Relaxed structures from a DFT study of interstitial F in GaAlAs2 (P-4m2)

They can include metastable forms and reference structures, such as a clean host or a free molecule. Learned potentials proposed many of the starting structures, and made any amorphous part.

A periodic cell (Al12As24FGa12, charge -1), relaxed in r2SCAN:
49
Lattice="-4.0142 -8.0284 -5.6691 4.0142 -8.0284 5.6691 -8.0284 4.0142 5.6691" pbc="T T T"
Al -6.024 -6.021 -2.855
As -2.013 -11.903 -1.531
As -2 -4.153 -1.537
As -6 -8.04 -1.441
As -5.999 -4.023 -1.446
As -2.01 -8.029 -1.182
Ga -3.962 -4.04 -0.052
Ga -3.965 -12.032 -0.036
Ga -0.063 -12.012 -0.046
Ga -8.002 -8.04 -0.008
Ga -7.995 -4.018 -0.005
Ga -4.055 -8.03 0.095
Ga 0.034 -8.015 0.098
As -0.065 -14.015 1.36
As 0.013 -10.053 1.439
As -7.962 -6.049 1.4
As 0.022 -5.983 1.442
As -0.067 -2.054 1.367
As -7.965 -1.99 1.402
As -4 -2.028 1.391
As -4.028 -10.064 1.454
As -4.017 -5.996 1.457
F -10.046 -4.02 1.742
Al -10.045 -5.706 2.69
Al -10.049 -2.324 2.692
Al 2.01 -10.096 2.849
Al -1.999 -10.039 2.836
Al -1.992 -6.007 2.838
Al -5.992 -2.003 2.825
Al -2.011 -2.029 2.82
Al -6.028 -10.057 2.858
Al -6.014 -6.021 2.861
Al 2.013 -5.961 2.857
As -2.007 -8.021 4.236
As 1.982 -8.034 4.19
As -6.004 -0.001 4.239
As -6.033 -12.06 4.25
As -6.025 -8.035 4.258
As -6.036 -4.005 4.261
As -2.009 -4.013 4.262
Ga -8.071 -0.026 5.606
Ga -4.005 -8.023 5.67
Ga 0.01 -8.033 5.656
Ga 3.959 -8.037 5.656
Ga -4.022 -4.012 5.682
As -4.016 -6.022 7.09
As -0.002 -6.02 7.068
As -4.013 -2.007 7.099
Al -2.002 -6.016 8.493

A periodic cell (Al12As24FGa12, charge +1), relaxed in r2SCAN:
49
Lattice="-4.0142 -8.0284 -5.6691 4.0142 -8.0284 5.6691 -8.0284 4.0142 5.6691" pbc="T T T"
Al -2.011 -10.037 -2.807
Al -5.995 -6.04 -2.838
Al -1.998 -6.028 -2.806
As -1.995 -12.049 -1.417
As -6.019 -8.05 -1.43
As -2.003 -8.038 -1.4
As -6.025 -4.05 -1.407
As -1.996 -4.025 -1.408
Ga -4.027 -8.065 -0.009
Ga -8.031 -4.027 0
Ga -4.005 -4.03 -0.009
Ga -0.006 -4.018 0.037
Ga 0 -0.018 0.025
Ga -0.111 -11.929 0.149
Ga -0.044 -8.019 0.08
As 0.038 -14.035 1.414
As -4 -10.086 1.402
As -3.979 -6.05 1.395
As -8.059 -6.037 1.411
As -4.024 -2.053 1.438
As -8.041 -2.016 1.425
As 0.004 -6.008 1.47
As -0.004 -2.015 1.456
As -0.055 -9.962 1.571
Al -6.02 -10.462 2.673
Al -6.017 -5.955 2.691
Al -6.029 -2.096 2.846
Al -2.018 -2.038 2.85
Al -2.076 -10.039 2.931
Al 2.011 -10.026 2.907
Al -2.011 -6.04 2.866
Al 2.016 -6.049 2.876
F -5.951 -9.364 4.058
As -6.02 -12.263 4.29
As -2.039 -8.018 4.306
As 2.001 -8.033 4.301
As -6.05 -4.104 4.33
As -2.005 -4.039 4.261
As -6.022 -0.135 4.295
As -6.022 -7.438 4.612
Ga -0.007 -8.058 5.709
Ga 0.015 -4.073 5.667
Ga -3.994 -4.031 5.687
Ga -3.992 -0.021 5.669
Ga -3.925 -7.916 5.843
As 0.014 -6.061 7.115
As -4.031 -2.027 7.095
As -3.968 -5.943 7.227
Al -1.951 -6.18 8.559

A periodic cell (Al12As24FGa12, atomic moments summing to 0.5 μB), relaxed in r2SCAN:
49
Lattice="-4.0142 -8.0284 -5.6691 4.0142 -8.0284 5.6691 -8.0284 4.0142 5.6691" pbc="T T T"
Al -2.002 -10.059 -2.806
Al -5.998 -6.052 -2.833
Al -1.996 -6.045 -2.812
As -1.981 -12.073 -1.414
As -6.028 -8.058 -1.422
As -2.002 -8.053 -1.402
As -6.024 -4.054 -1.405
As -2.002 -4.035 -1.41
Ga -8.005 -8.061 0.029
Ga -4.026 -8.073 -0.002
Ga -4.009 -4.052 0.005
Ga -8.023 -4.037 0.022
Ga -0.004 -4.034 0.032
Ga 0.011 -0.043 0.016
Ga -0.069 -11.983 0.134
Ga -0.01 -8.044 0.051
As 0.027 -14.073 1.421
As -4 -10.103 1.391
As -4.008 -6.067 1.421
As -8.034 -6.047 1.437
As -8.035 -2.015 1.425
As -4.017 -2.04 1.42
As -0.001 -6.034 1.457
As -0.003 -2.034 1.459
As -0.072 -9.985 1.565
Al -6.02 -10.453 2.687
Al -6.021 -5.927 2.793
Al -6.024 -2.003 2.833
Al -2.02 -2.044 2.85
Al -2.08 -10.033 2.928
Al 2.01 -10.039 2.876
Al -2.016 -6.052 2.858
Al 2.02 -6.057 2.858
F -5.982 -9.355 3.991
As -6 -12.259 4.298
As -2.053 -8.024 4.309
As 2.012 -8.045 4.281
As -2.012 -4.05 4.257
As -6.043 -3.965 4.261
As -6.011 -0.079 4.299
As -6.035 -7.215 4.801
Ga -0.002 -8.055 5.68
Ga 0.022 -4.081 5.654
Ga -4.029 -4.049 5.667
Ga -3.978 -7.95 5.809
As 0.017 -6.067 7.108
As -4.032 -2.058 7.081
As -3.955 -5.96 7.219
Al -1.951 -6.144 8.563

A periodic cell (Al12As24FGa12, charge +1), relaxed in r2SCAN:
49
Lattice="-4.0142 -8.0284 -5.6691 4.0142 -8.0284 5.6691 -8.0284 4.0142 5.6691" pbc="T T T"
Al -6.038 -6.069 -2.883
As -2.017 -8.083 -1.476
As -6.05 -4.104 -1.454
As -2.024 -4.062 -1.477
As -2.045 -12.063 -1.423
As -6.09 -8.058 -1.45
Ga -4.05 -8.115 -0.113
Ga -4.026 -4.091 -0.069
Ga -0.017 -12.096 -0.022
Ga -0.035 -4.067 -0.049
Ga -8.04 -4.032 -0.011
Ga -3.935 -12.062 0.1
As -4.096 -6.145 1.28
As -0.017 -14.105 1.386
As -0.01 -10.092 1.386
As -4.032 -10.022 1.437
As 0.002 -6.094 1.353
As -8.041 -6.031 1.411
As -4.05 -2.091 1.368
As -0.004 -2.062 1.372
As -8.039 -2.026 1.401
Al -2.063 -6.47 2.54
Al -2.033 -1.925 2.705
Al -2.001 -10.149 2.809
Al -10.053 -6.067 2.803
Al -6.016 -6.078 2.801
Al -10.052 -2.057 2.795
Al -6.035 -2.036 2.81
Al -6.04 -10.054 2.852
Al 1.923 -6.052 2.882
F -2.449 -5.111 3.605
As -6.024 -12.075 4.222
As -2.023 -8.187 4.228
As -6.036 -8.053 4.238
As 1.994 -8.091 4.217
As -6.001 -4.052 4.2
As -6.043 -0.038 4.221
As -2.015 -3.481 4.606
Ga -4.033 -8.054 5.642
Ga -0.006 -8.105 5.623
Ga -8.022 -4.096 5.602
Ga -4.068 0 5.675
Ga -4.142 -3.915 5.807
As -4.005 -6.029 7.047
As -0.034 -6.103 7.059
As -4.09 -1.933 7.192
Al -6.026 -6.067 8.457
Al -2.025 -6.052 8.493
Ga -4.021 -4.058 11.298

A periodic cell (Al12As24FGa12, charge -1), relaxed in r2SCAN:
49
Lattice="-4.0142 -8.0284 -5.6691 4.0142 -8.0284 5.6691 -8.0284 4.0142 5.6691" pbc="T T T"
Al -2.063 -10.164 -2.904
Al -6.044 -5.983 -2.83
Al -2.039 -6.009 -2.806
As -2.037 -8.076 -1.491
As -6.046 -7.988 -1.434
As -6.052 -3.977 -1.418
As -2.046 -3.96 -1.447
As -2.034 -11.963 -1.227
Ga -8.039 -8.012 0.018
Ga -4.02 -7.998 -0.031
Ga -0.067 -8.038 -0.035
Ga -8.058 -3.984 0.016
Ga -4.034 -3.981 -0.003
Ga -0.052 -4.001 0.028
Ga -4.066 -12.001 0.083
Ga -0.002 -11.998 0.086
As -0.015 -14.022 1.442
As -0.115 -6.062 1.382
As -8.024 -5.978 1.421
As -4.049 -5.998 1.414
As -8.068 -1.983 1.438
As -4.046 -1.964 1.402
As -0.099 -1.939 1.382
As -4.043 -9.97 1.451
As -0.013 -9.983 1.458
Al -2.032 -9.993 2.849
Al -6.044 -5.981 2.835
Al -2.054 -6.009 2.832
Al -6.046 -1.964 2.829
Al -2.05 -1.963 2.829
Al -6.033 -10.007 2.869
Al 1.987 -9.93 2.868
As 1.971 -7.837 4.143
As -6.045 -3.978 4.246
As -2.01 -3.99 4.236
As -6.056 -12.021 4.263
As -6.061 -7.988 4.266
As -2.051 -7.995 4.266
As -6.056 0.016 4.253
Ga 0.013 -7.976 5.632
Ga 3.922 -7.965 5.634
Ga -4.054 -8.004 5.693
Ga -4.017 -3.999 5.66
As -4.042 -5.99 7.098
As -0.042 -6.006 7.12
As -3.965 -2.019 7.08
F -6.111 -0.047 7.327
Al -6.064 -1.62 8.317
Al -2.043 -6.011 8.527

A periodic cell (Al24As48FGa24, charge -1), relaxed in r2SCAN:
97
Lattice="8.0284 0 -11.3381 4.0142 12.0426 -5.6691 8.0284 4.0142 11.3381" pbc="T T T"
As 10.036 8.026 -12.753
As 10.055 12.038 -12.751
As 14.054 12.038 -12.514
Ga 12.099 8.04 -11.396
Ga 8.03 8.024 -11.333
Ga 8.034 12.037 -11.348
Ga 12.012 12.039 -11.237
As 7.963 2.035 -9.935
As 8.024 6.019 -9.917
As 12.048 6.048 -9.938
As 8.019 10.034 -9.918
As 12.028 9.995 -9.895
As 16.073 14.081 -9.897
Al 10.041 1.681 -8.641
Al 6.023 6.021 -8.5
Al 10.045 5.965 -8.512
Al 6.016 10.043 -8.497
Al 10.027 10.006 -8.502
Al 14.049 10.026 -8.504
As 10.036 3.879 -7.219
As 6.023 4.015 -7.085
As 6.024 8.028 -7.086
As 10.036 7.988 -7.111
As 14.048 8.021 -7.09
As 6.024 12.039 -7.081
As 10.059 12.04 -7.133
As 14.057 12.042 -7.102
Ga 4.028 4.005 -5.653
Ga 8.084 3.998 -5.727
Ga 11.987 3.998 -5.731
Ga 8.05 8 -5.673
Ga 12.032 8.018 -5.679
Ga 8.078 12.039 -5.676
Ga 12.043 12.043 -5.69
Ga 16.059 12.04 -5.675
As 8.035 5.992 -4.27
As 12.028 6.001 -4.278
As 3.951 10.003 -4.272
As 8.096 9.999 -4.28
As 12.052 10.037 -4.264
As 12.052 14.046 -4.256
As 16.046 14.054 -4.256
As 4.013 1.995 -4.243
As 8.014 2.041 -4.228
As 4.014 6.012 -4.242
As 16.066 10.033 -4.248
F 6.025 12.038 -3.919
Al 6.026 10.358 -2.976
Al 10.032 6.023 -2.85
Al 14.029 6.021 -2.855
Al 2.008 1.994 -2.823
Al 6.018 2.033 -2.828
Al 10.035 2.013 -2.839
Al 2.012 6.018 -2.827
Al 6.035 6.072 -2.838
Al 10.054 10.028 -2.839
Al 14.05 10.04 -2.849
Al 14.048 14.047 -2.84
Al 18.046 14.039 -2.833
As 6.024 8.159 -1.548
As 2.009 4.011 -1.416
As 10.019 4.02 -1.426
As 14.032 4.025 -1.44
As 6.019 4.051 -1.435
As 10.033 8.024 -1.425
As 14.038 8.033 -1.442
As 10.018 12.04 -1.417
As 14.05 12.04 -1.424
Ga 7.975 8.043 -0.062
Ga 4.033 4.037 0
Ga 8.014 4.022 -0.001
Ga 12.03 4.018 -0.016
Ga 16.022 4.016 0.003
Ga 12.036 8.022 -0.006
Ga 16.04 8.036 -0.009
Ga 12.033 12.037 -0.008
Ga 8.066 12.036 0.101
As 4.083 2.036 1.392
As 8.016 6.044 1.399
As 12.025 6.016 1.421
As 8.047 9.992 1.449
As 12.046 10.03 1.42
As 12.041 14.047 1.417
Al 6.039 2.013 2.834
Al 6.018 6.019 2.82
Al 10.016 6.023 2.825
Al 14.029 6.026 2.84
Al 10.046 10.01 2.846
Al 10.04 14.06 2.84
As 6.018 4.018 4.246
As 10.031 4.014 4.243
As 10.032 12.033 4.234
As 10.046 8.013 4.265
Ga 8.021 4.018 5.667
Ga 8.025 8.022 5.67
Ga 12.03 12.023 5.664
As 8.028 6.02 7.098

A periodic cell (Al24As48FGa24, charge +1), relaxed in r2SCAN:
97
Lattice="8.0284 0 -11.3381 4.0142 12.0426 -5.6691 8.0284 4.0142 11.3381" pbc="T T T"
As 10.054 12.022 -12.766
As 14.037 12.065 -12.752
As 10.04 8.024 -12.696
As 10.035 4.613 -12.376
Ga 12.073 8.066 -11.296
Ga 12.041 12.063 -11.319
As 8.051 2.013 -9.937
As 8.033 10.043 -9.91
As 12.045 10.065 -9.89
As 16.047 14.052 -9.906
As 7.991 6.106 -9.809
As 12.086 6.126 -9.788
Al 6.033 1.982 -8.519
Al 10.031 2.033 -8.486
Al 10.034 10.038 -8.489
Al 14.056 10.046 -8.487
Al 10.033 6.052 -8.435
As 6.024 3.97 -7.082
As 10.035 4.029 -7.063
As 6.013 11.842 -7.094
As 10.028 12.044 -7.082
As 14.033 12.055 -7.088
As 6.014 7.973 -7.05
As 10.035 8.057 -7.044
As 14.068 8.062 -7.042
Ga 8.018 12.031 -5.682
Ga 12.034 12.052 -5.66
Ga 16.041 12.052 -5.684
Ga 8.023 4.022 -5.649
Ga 12.046 4.022 -5.643
Ga 8.024 8.04 -5.634
Ga 12.052 8.043 -5.635
As 4.039 1.977 -4.283
As 4.044 6.013 -4.268
As 16.039 10.042 -4.255
As 8.017 2.024 -4.226
As 8.034 6.028 -4.228
As 12.05 6.032 -4.225
As 4.01 10.034 -4.229
As 8.019 10.051 -4.222
As 12.037 10.053 -4.229
As 16.047 14.036 -4.235
As 12.027 14.055 -4.242
Al 18.074 10.163 -2.948
Al 6.008 2.004 -2.814
Al 10.029 2.019 -2.824
Al 6.029 6.04 -2.818
Al 10.04 6.025 -2.817
Al 14.056 6.012 -2.811
Al 10.029 10.038 -2.82
Al 14.043 10.05 -2.824
Al 6.014 10.051 -2.813
Al 14.035 14.047 -2.835
Al 18.059 14.038 -2.834
F 2.063 2.753 -1.698
As 6.005 4.032 -1.412
As 10.031 4.02 -1.408
As 14.037 4.004 -1.415
As 6.022 8.041 -1.404
As 10.032 8.031 -1.411
As 14.052 8.042 -1.418
As 10.018 12.046 -1.421
As 14.04 12.046 -1.416
Ga 8.025 4.02 0.01
Ga 12.035 4.007 0.015
Ga 8.032 8.037 0.017
Ga 12.034 8.025 0.006
Ga 12.023 12.034 -0.006
Ga 8.016 12.054 0.003
Ga 16.023 12.063 0.022
Ga 16.07 16.034 -0.039
Ga 15.937 8.132 0.14
Ga 4.128 4.137 0.161
As 3.981 2.021 1.404
As 8.028 6.028 1.432
As 12.05 6.016 1.424
As 8.019 10.048 1.425
As 12.035 10.032 1.422
As 12.024 14.025 1.422
Al 6 2.003 2.825
Al 10.041 6.015 2.829
Al 10.027 10.041 2.827
Al 14.04 13.913 2.809
Al 10.023 14.042 2.84
Al 6.077 6.055 2.913
Al 13.997 10.007 2.89
As 6.004 4.002 4.248
As 10.033 4.009 4.242
As 10.036 8.028 4.233
As 10.027 12.037 4.252
Ga 8.013 3.97 5.644
Ga 12.031 8.012 5.647
Ga 8.059 8.032 5.674
Ga 12.03 12.057 5.67
Ga 12.031 16.038 5.653
As 7.998 5.994 7.059
Al 10.032 5.623 8.304

A periodic cell (Al24As48FGa24, atomic moments summing to 0.5 μB), relaxed in r2SCAN:
97
Lattice="8.0284 0 -11.3381 4.0142 12.0426 -5.6691 8.0284 4.0142 11.3381" pbc="T T T"
As 10.055 12.085 -12.764
As 14.039 12.063 -12.75
As 10.045 8.145 -12.738
As 10.032 4.832 -12.234
Ga 8.033 8.041 -11.323
Ga 12.054 8.062 -11.307
Ga 12.042 12.071 -11.316
Ga 7.962 4.101 -11.23
As 8.044 2.013 -9.938
As 8.036 10.04 -9.915
As 12.05 10.065 -9.893
As 16.048 14.058 -9.913
As 7.972 6.098 -9.808
As 12.1 6.114 -9.798
Al 6.038 2.026 -8.516
Al 10.033 2.023 -8.503
Al 10.033 6.051 -8.465
Al 10.035 10.045 -8.492
Al 14.055 10.049 -8.48
As 6.013 4 -7.068
As 10.03 4.024 -7.079
As 10.035 8.055 -7.058
As 6.018 11.8 -7.102
As 10.028 12.047 -7.077
As 14.045 12.059 -7.079
As 6.003 7.971 -7.038
As 14.083 8.067 -7.03
Ga 8.025 4.029 -5.653
Ga 12.041 4.027 -5.662
Ga 8.008 12.025 -5.682
Ga 12.038 12.052 -5.66
Ga 16.053 12.055 -5.669
Ga 3.999 8.047 -5.645
Ga 8.027 8.036 -5.641
Ga 12.05 8.044 -5.644
As 4.031 1.971 -4.279
As 8.021 2.032 -4.221
As 4.017 6.022 -4.246
As 8.027 6.031 -4.222
As 12.055 6.032 -4.232
As 8.03 10.042 -4.222
As 12.045 10.05 -4.23
As 4.006 10.056 -4.231
As 16.058 10.054 -4.234
As 12.033 14.058 -4.244
As 16.054 14.062 -4.245
Al 18.071 10.198 -2.866
Al 6.002 2.008 -2.816
Al 10.034 2.024 -2.82
Al 6.014 6.036 -2.816
Al 10.041 6.032 -2.826
Al 14.066 6.018 -2.82
Al 10.036 10.041 -2.819
Al 14.053 10.047 -2.82
Al 6.016 10.053 -2.822
Al 14.046 14.046 -2.839
Al 18.061 14.122 -2.834
F 2.045 2.68 -1.685
As 6.002 4.027 -1.409
As 10.029 4.031 -1.412
As 14.049 4.009 -1.421
As 6.019 8.047 -1.409
As 10.032 8.034 -1.411
As 14.062 8.038 -1.414
As 14.054 12.048 -1.412
As 10.021 12.053 -1.423
Ga 8.017 4.024 0.004
Ga 12.038 4.019 -0.003
Ga 8.026 8.031 0.011
Ga 12.043 8.028 -0.001
Ga 12.03 12.028 -0.012
Ga 8.019 12.052 0.004
Ga 16.074 16.042 -0.034
Ga 4.076 4.115 0.116
As 3.989 2.014 1.394
As 8.036 6.029 1.437
As 12.054 6.023 1.42
As 8.017 10.043 1.426
As 12.033 10.031 1.423
As 12.028 14.019 1.415
Al 5.996 2.006 2.814
Al 10.049 6.021 2.832
Al 10.027 10.043 2.83
Al 14.045 13.892 2.805
Al 10.028 14.044 2.836
Al 6.073 6.07 2.91
Al 13.996 10.024 2.895
As 6.011 4.006 4.239
As 10.036 4.008 4.236
As 10.036 8.034 4.24
As 10.033 12.042 4.255
Ga 8.017 3.976 5.643
Ga 12.052 16.048 5.645
Ga 8.067 8.038 5.701
Ga 12.022 8.019 5.674
As 8.009 5.981 7.057
Al 10.036 5.62 8.346

A periodic cell (Al24As48FGa24, charge +1), relaxed in r2SCAN:
97
Lattice="8.0284 0 -11.3381 4.0142 12.0426 -5.6691 8.0284 4.0142 11.3381" pbc="T T T"
F 9.626 6.988 -13.372
As 14.055 12.049 -12.761
As 10.036 12.123 -12.719
As 10.045 8.6 -12.355
Ga 12.067 12.09 -11.333
Ga 12.172 8.056 -11.233
Ga 7.91 8.152 -11.163
As 8.027 2.029 -9.908
As 8.046 6.035 -9.929
As 12.022 6 -9.935
As 12.045 10.105 -9.875
As 16.055 14.054 -9.92
As 7.976 10.148 -9.795
Al 10.033 2.018 -8.499
Al 10.033 6.03 -8.492
Al 14.075 10.041 -8.484
Al 10.03 10.054 -8.453
Al 14.057 14.049 -8.503
As 6.03 4.035 -7.101
As 10.03 4.023 -7.085
As 6.019 8.018 -7.081
As 10.029 8.032 -7.077
As 14.006 7.992 -7.14
As 14.051 12.049 -7.081
As 10.039 12.062 -7.063
As 6.002 12.024 -7.047
Ga 8.026 4.027 -5.667
Ga 12.039 4.017 -5.671
Ga 8.021 8.033 -5.657
Ga 12.042 8.029 -5.66
Ga 8.027 12.049 -5.651
Ga 12.051 12.049 -5.653
Ga 16.074 12.021 -5.695
As 15.991 9.943 -4.377
As 4.038 6.014 -4.276
As 4.027 10.036 -4.254
As 4.012 2.024 -4.24
As 8.033 2.032 -4.235
As 8.025 6.03 -4.236
As 12.041 6.023 -4.247
As 8.032 10.041 -4.238
As 12.055 10.043 -4.237
As 16.058 14.027 -4.25
As 12.055 14.054 -4.235
Al 18.075 14.221 -2.894
Al 6.022 2.003 -2.834
Al 6.022 6.004 -2.824
Al 10.038 6.016 -2.833
Al 14.051 6.008 -2.847
Al 6.025 10.043 -2.83
Al 10.043 10.03 -2.832
Al 14.074 10.01 -2.84
Al 10.041 14.039 -2.834
Al 14.057 14.053 -2.827
As 2.007 3.888 -1.429
As 6.031 4.007 -1.42
As 10.04 4.009 -1.422
As 14.049 4.006 -1.428
As 6.035 8.028 -1.428
As 10.044 8.024 -1.424
As 14.05 8.013 -1.429
As 10.046 12.037 -1.424
As 14.088 12.04 -1.427
Ga 4.022 3.991 -0.028
Ga 8.039 4.005 0
Ga 12.047 4.002 -0.015
Ga 16.036 4.035 0.008
Ga 8.047 8.024 -0.001
Ga 12.046 8.017 -0.007
Ga 16.049 8.03 -0.023
Ga 8.038 12.049 -0.005
Ga 12.055 12.024 -0.013
As 4.013 2.019 1.433
As 8.025 6.016 1.413
As 12.046 6.009 1.411
As 8.028 10.04 1.411
As 12.048 10.025 1.413
As 12.035 14.033 1.408
Al 6.011 5.985 2.807
Al 10.039 6.008 2.813
Al 14.046 6.065 2.819
Al 10.039 10.023 2.815
Al 14.053 10.044 2.819
Al 10.033 14.046 2.82
Al 13.981 14.056 2.894
As 6.013 4.001 4.243
As 10.035 4.016 4.247
As 10.039 8.013 4.22
As 10.038 12.034 4.226
Ga 7.99 7.942 5.57
Ga 12.05 8.016 5.635
Ga 12.026 12.041 5.649
Ga 8.02 3.993 5.656
Ga 12.015 4.047 5.683
As 8.018 5.995 7.067
Al 9.994 9.646 8.237
Al 10.019 5.932 8.483

A periodic cell (Al12As24FGa12, charge +1), relaxed in r2SCAN:
49
Lattice="-4.0142 -8.0284 -5.6691 4.0142 -8.0284 5.6691 -8.0284 4.0142 5.6691" pbc="T T T"
F -4.851 -5.675 -3.419
Al -6.371 -5.993 -2.563
As -2.029 -4.021 -1.458
As -2.003 -12.081 -1.442
As -6.048 -8.074 -1.377
As -2.015 -8.056 -1.438
As -6.101 -3.943 -1.312
Ga -4.002 -12.038 -0.006
Ga -4.009 -8.016 0.002
Ga -0.019 -4.065 -0.015
Ga -4.015 -4.017 -0.017
Ga -8.068 -3.989 0.097
As 0.585 -14.117 0.969
As -0.012 -10.107 1.397
As -4 -10.038 1.398
As 0.003 -6.065 1.402
As -8.027 -6.032 1.441
As -3.969 -6.003 1.39
As 0.003 -2.063 1.424
As -7.92 -1.954 1.425
As -3.985 -2.026 1.421
Al -2.018 -10.061 2.828
Al -6.004 -10.02 2.794
Al -10.03 -6.049 2.835
Al -1.983 -6.018 2.826
Al -5.972 -5.948 2.773
Al -2 -2.012 2.831
Al -9.856 -2.027 2.862
Al -5.952 -1.988 2.865
As -5.902 -7.97 4.122
As -5.981 -12.015 4.227
As 1.964 -8.062 4.202
As -1.966 -8.036 4.212
As -6.016 -4.002 4.247
As -1.987 -4.015 4.233
As -6.026 0.026 4.252
Ga -7.92 -7.961 5.474
Ga -8.054 3.834 5.544
Ga -3.96 -8.006 5.634
Ga 0 -8.067 5.677
Ga -8.032 -4.06 5.662
Ga -3.997 -4.016 5.652
Ga -4.045 -0.018 5.704
As -4.02 -6.017 7.068
As -0.052 -6.032 7.06
As -4.015 -2.03 7.095
Al -6.028 -6.05 8.457
Al -2.034 -6.02 8.488
Al -6.021 -2.031 8.48

A periodic cell (Al24As48FGa24, charge +1), relaxed in r2SCAN:
97
Lattice="8.0284 0 -11.3381 4.0142 12.0426 -5.6691 8.0284 4.0142 11.3381" pbc="T T T"
As 14.041 12.044 -12.767
As 10.025 8.055 -12.729
As 9.995 12.008 -12.701
Ga 12.049 8.041 -11.335
Ga 12.037 12.059 -11.324
As 8.585 1.978 -10.34
As 8.015 5.986 -9.903
As 12.037 6.032 -9.915
As 8.02 10.011 -9.888
As 12.046 10.044 -9.916
As 16.045 14.044 -9.921
F 7.163 2.351 -9.053
Al 10.239 1.999 -8.486
Al 10.034 6.012 -8.508
Al 10.045 10.027 -8.502
Al 14.048 10.036 -8.499
As 10.006 4.005 -7.098
As 6.027 8.029 -7.086
As 10.035 8.017 -7.096
As 14.03 8.03 -7.09
As 6.068 12.044 -7.096
As 10.063 12.037 -7.098
As 14.042 12.044 -7.094
As 5.916 4.096 -6.955
Ga 12.028 4.006 -5.669
Ga 8.035 8.031 -5.671
Ga 12.032 8.023 -5.664
Ga 8.08 12.024 -5.666
Ga 12.056 12.034 -5.654
Ga 16.038 12.03 -5.669
Ga 8.001 4.003 -5.648
As 8.04 6.026 -4.25
As 4.007 1.996 -4.233
As 8.026 2.007 -4.23
As 12.032 6.015 -4.248
As 4.007 6.077 -4.211
As 4.012 10.012 -4.226
As 8.033 10.031 -4.239
As 12.035 10.026 -4.236
As 16.051 10.037 -4.235
As 12.084 14.045 -4.243
As 16.054 14.03 -4.238
Al 6.017 2.01 -2.825
Al 10.038 2.011 -2.825
Al 6.038 6.029 -2.832
Al 10.038 6.024 -2.826
Al 14.045 6.016 -2.845
Al 6.033 10.031 -2.83
Al 10.037 10.035 -2.82
Al 14.041 10.034 -2.829
Al 18.063 10.108 -2.843
Al 14.064 14.043 -2.811
Al 10.107 14.051 -2.818
Al 18.045 14.054 -2.828
As 2.098 4.059 -1.5
As 6.054 4.021 -1.424
As 10.04 4.018 -1.415
As 14.013 4.007 -1.43
As 6.028 8.028 -1.416
As 10.044 8.027 -1.412
As 14.041 8.013 -1.419
As 10.032 12.045 -1.414
As 14.038 12.032 -1.406
Ga 16.135 8.133 -0.155
Ga 4.061 4.045 -0.008
Ga 8.045 4.013 0.016
Ga 12.025 3.991 0.026
Ga 8.032 8.028 0.008
Ga 12.038 8.038 0.025
Ga 8.024 12.037 0.005
Ga 12.031 12.039 0.012
Ga 16.037 12.027 0.016
Ga 16.009 16.026 0.043
As 4.139 2.014 1.384
As 7.998 6.023 1.428
As 11.966 6.016 1.431
As 8.025 10.032 1.427
As 12.026 10.037 1.437
As 12.03 14.049 1.432
Al 6.005 6.023 2.845
Al 10.02 10.031 2.85
Al 14.02 10.025 2.849
Al 10.017 14.034 2.829
Al 14.04 14.033 2.833
Al 9.975 6.022 2.859
Al 13.679 6.06 3.133
As 6.012 4.015 4.253
As 10.011 4.011 4.264
As 10.007 8.031 4.273
As 10.019 12.041 4.255
Ga 12.03 15.91 5.573
Ga 8.007 4.016 5.686
Ga 7.998 8.038 5.674
Ga 12.036 12.038 5.651
Ga 11.953 8.073 5.769
As 8.024 6.029 7.097
Al 10.034 6.023 8.492

A periodic cell (Al12As24FGa12, charge +1), relaxed in r2SCAN:
49
Lattice="-4.0142 -8.0284 -5.6691 4.0142 -8.0284 5.6691 -8.0284 4.0142 5.6691" pbc="T T T"
Al -6.068 -6.032 -2.844
Al -2.048 -6.015 -2.834
As -2.037 -12.06 -1.397
As -6.096 -7.976 -1.352
As -2.044 -7.997 -1.398
As -6.02 -4.017 -1.449
As -2.035 -4.011 -1.409
Ga -0.022 -12.051 0.024
Ga -4.048 -8.015 0.013
Ga -0.038 -8.041 0.036
Ga -8.032 -3.981 -0.048
Ga -4.045 -4.033 0.011
As 0.587 -2.015 1.044
As -0.029 -14.077 1.427
As -4.016 -10.009 1.4
As -0.019 -10.048 1.44
As -8.051 -5.985 1.387
As -4.054 -6.017 1.432
As -0.022 -6.022 1.443
As -8.124 -1.998 1.381
As -4.194 -2.023 1.4
F -1.195 -1.782 1.839
Al -6.03 -9.969 2.766
Al -2.027 -10.024 2.837
Al 1.992 -10.04 2.842
Al -6.055 -6.005 2.845
Al -2.048 -6.003 2.832
Al -6.153 -2.037 2.799
Al 1.984 -6.034 2.859
Al -9.923 -6.011 2.958
Al -2.441 -1.977 3.063
As -5.954 -11.99 4.108
As -6.067 -8.016 4.232
As -2.026 -8.011 4.23
As -6.09 -4.004 4.249
As -6.001 -0.017 4.162
As 1.999 -8.05 4.268
As -2.069 -4.029 4.283
Ga -7.921 -11.931 5.511
Ga -4.046 -8.018 5.637
Ga -7.99 -0.119 5.56
Ga -0.032 -8.029 5.679
Ga -4.088 -4.025 5.69
Ga -0.039 -3.992 5.678
Ga -4.081 0.008 5.7
As -4.056 -6.035 7.082
As -0.022 -6.018 7.064
As -4.065 -2.004 7.091
Al -2.03 -6.016 8.448
